Relaxed structures: Fm-3m CsF(100) on Cmcm SnSe(010)

1 cell of CsF(100) on 1 of SnSe(010), with [01-1] along [001]; the film is strained by +1.1% and +0.5% in the plane and −0.1% along its normal. The learned potential PET-MAD placed the film on the substrate, for up to three pairs of terminations. DFT then relaxed up to 6 Å on each side of the interface, with the rest of the substrate held and the rest of the film rigid, and the same atoms of each slab alone.

The interface (7 Cs, 7 F, 8 Se and 8 Sn atoms), relaxed in r2SCAN+rVV10:
30
Lattice="4.2284 0 0 0 4.2553 0 0 0 56" pbc="T T F"
Sn 0.921 4.089 7.094
Se 3.192 2.057 7.34
Se 1.073 4.179 9.795
Sn 3.019 1.94 10.043
Sn 1.057 2.128 13.031
Se 3.171 0 13.277
Se 1.057 2.128 15.737
Sn 3.171 0 15.983
Sn 1.057 0 18.9
Se 3.171 2.128 19.146
Se 1.057 0 21.606
Sn 3.171 2.128 21.852
Sn 1.035 2.501 24.783
Se 3.149 0.12 25.107
Se 1.032 2.233 27.492
Sn 3.143 0.406 27.817
F 3.123 1.302 30.961
Cs 1.009 3.415 30.978
Cs 3.108 1.266 33.916
F 0.993 3.393 33.927
F 3.099 1.257 36.891
Cs 0.985 3.384 36.891
Cs 3.099 1.257 39.863
F 0.985 3.384 39.863
F 3.099 1.257 42.836
Cs 0.985 3.384 42.836
Cs 3.108 1.265 45.815
F 0.981 3.389 45.874
F 3.095 1.255 48.709
Cs 0.984 3.385 48.813

The strained slab of Fm-3m CsF(100) alone (7 Cs and 7 F atoms), relaxed in r2SCAN+rVV10:
14
Lattice="4.2284 0 0 0 4.2553 0 0 0 32" pbc="T T F"
Cs 0.944 3.359 7.042
F 3.057 1.232 7.146
Cs 3.065 1.254 10.05
F 0.946 3.385 9.978
F 3.09 1.251 13.036
Cs 0.976 3.378 13.036
Cs 3.09 1.251 16.008
F 0.976 3.378 16.008
F 3.09 1.251 18.981
Cs 0.976 3.378 18.981
Cs 3.098 1.259 21.96
F 0.971 3.383 22.019
F 3.086 1.249 24.854
Cs 0.974 3.379 24.958
